Relaxed surfaces of Ag2LiVS4 (I-4)

Miller indices refer to the conventional cell with roughly a = 5.6 Å, c = 10.8 Å. A slab's termination, or an adsorbate's site, needn't be the most stable one. Unless it was free, the lattice is the bulk crystal's, which may come from another functional.

A (001) slab (6 Ag, 3 Li, 12 S and 3 V atoms), relaxed in r2SCAN+rVV10 with the first 10 atoms held:
24
Lattice="5.6184 0 0 0 5.6184 0 0 0 30.5733" pbc="T T F"
Li 0 0 12.618
Ag 2.809 2.809 12.618
S 1.199 1.514 14.039
S 4.42 4.104 14.039
Ag 2.809 0 15.287
V 0 2.809 15.287
S 4.324 1.611 16.534
S 1.295 4.008 16.534
Ag 0 0 17.956
Li 2.809 2.809 17.956
S 1.854 1.433 8.595
S 3.764 4.185 8.595
Ag 0 0 9.107
V 2.809 0 9.882
Ag 0 2.809 9.874
S 4.118 1.19 11.192
S 1.5 4.429 11.192
S 1.568 1.29 19.448
S 4.051 4.328 19.448
V 2.809 0 20.735
Li 0 0 20.824
Ag 0 2.809 20.814
S 3.99 1.234 21.979
S 1.628 4.385 21.979

A (001) slab (6 Ag, 3 Li, 12 S and 3 V atoms), relaxed in r2SCAN+rVV10 with the first 8 atoms held:
24
Lattice="5.6184 0 0 0 5.6184 0 0 0 29.1517" pbc="T T F"
S 1.199 1.514 12.618
S 4.42 4.104 12.618
Ag 2.809 0 13.865
V 0 2.809 13.865
S 4.324 1.611 15.112
S 1.295 4.008 15.112
Ag 0 0 16.534
Li 2.809 2.809 16.534
S 1.601 1.212 7.318
S 4.018 4.407 7.318
Ag 0 2.809 8.342
V 2.809 0 8.528
S 4.143 1.264 9.753
S 1.475 4.355 9.753
Li 0 0 11.095
Ag 2.809 2.809 11.151
S 1.535 1.164 18.135
S 4.083 4.455 18.135
Ag 0 2.809 19.437
V 2.809 0 19.513
Ag 2.809 2.809 19.528
S 4.061 1.202 20.906
S 1.558 4.416 20.906
Li 0 0 21.914

A (101) slab (12 Ag, 6 Li, 24 S and 6 V atoms), relaxed in r2SCAN+rVV10 with the first 18 atoms held:
48
Lattice="6.6539 0 0 -1.9099 10.1862 0 0 0 29.4756" pbc="T T F"
Ag 0.955 2.654 12.252
Ag 3.327 7.747 12.252
S -0.086 4.81 13.096
S 2.286 9.903 13.096
Li 4.282 4.204 13.495
Li 0 9.297 13.495
S 0.636 1.026 14.173
S 3.008 6.119 14.173
V 5.237 0.66 14.738
V 0.955 5.753 14.738
S 4.277 2.535 15.218
S -0.005 7.628 15.218
Ag 1.91 2.209 15.981
Ag 4.282 7.302 15.981
S 0.903 4.455 16.464
S 3.275 9.548 16.464
Ag 5.237 3.759 17.224
Ag 0.955 8.852 17.224
S 2.223 4.104 7.91
S 4.931 8.931 8.04
Li 0.005 3.491 8.667
Li 2.819 8.127 8.688
Ag 2.615 2.021 9.038
S 5.199 5.32 9.068
S 1.285 9.886 9.285
V 3.238 4.791 9.699
V -0.857 9.782 9.719
S 0.073 1.559 10.106
S 2.187 6.563 10.346
Ag -0.24 6.218 11.034
Ag 4.443 1.129 11.083
S 3.314 3.406 11.41
S -1.077 8.541 11.485
S 4.204 5.903 18.05
S 1.911 0.885 18.164
Li 6.236 0.325 18.347
Li 1.983 5.248 18.473
S 0.637 7.14 19.082
S 4.998 2.173 19.217
V 5.193 6.929 19.688
V 2.935 1.868 19.836
S 4.023 8.767 19.996
S 2.014 3.712 20.307
Ag -0.431 4.021 20.302
Ag 1.594 8.916 20.436
Ag -0.915 10.023 20.986
S 5.051 5.818 21.45
S 3.036 0.78 21.739

A (112) slab (8 Ag, 4 Li, 16 S and 4 V atoms), relaxed in r2SCAN+rVV10 with the first 12 atoms held:
32
Lattice="6.6539 0 0 0 7.9456 0 0 0 27.0791" pbc="T T F"
Li 4.282 0 11.266
V 0.955 1.986 11.266
Ag 4.282 3.973 11.266
Ag 0.955 5.959 11.266
S 0.903 2.054 13.425
S 4.277 7.722 13.654
S 4.196 4.196 13.763
S 0.636 5.891 13.783
Ag 1.91 0 14.453
Ag 5.237 1.986 14.453
Li 1.91 3.973 14.453
V 5.237 5.959 14.453
S 2.648 7.591 6.976
S 2.638 4.073 7.299
S 5.587 5.896 7.492
V 3.532 5.889 8.031
Li 0.397 4.142 8.099
Ag 2.859 1.762 8.176
Ag 0.728 7.363 8.453
S 3.3 6.034 10.21
S 6.653 3.741 10.438
S 6.53 0.236 10.589
S 3.022 1.914 10.656
S 5.245 6.056 16.629
S 1.908 3.892 16.844
Ag 2.785 6.192 16.804
S 1.537 0.322 16.949
Ag 6.118 3.771 16.852
S 4.828 1.737 16.973
V 2.756 2.028 17.648
Li 6.083 0.004 17.902
S 2.72 2.061 19.677
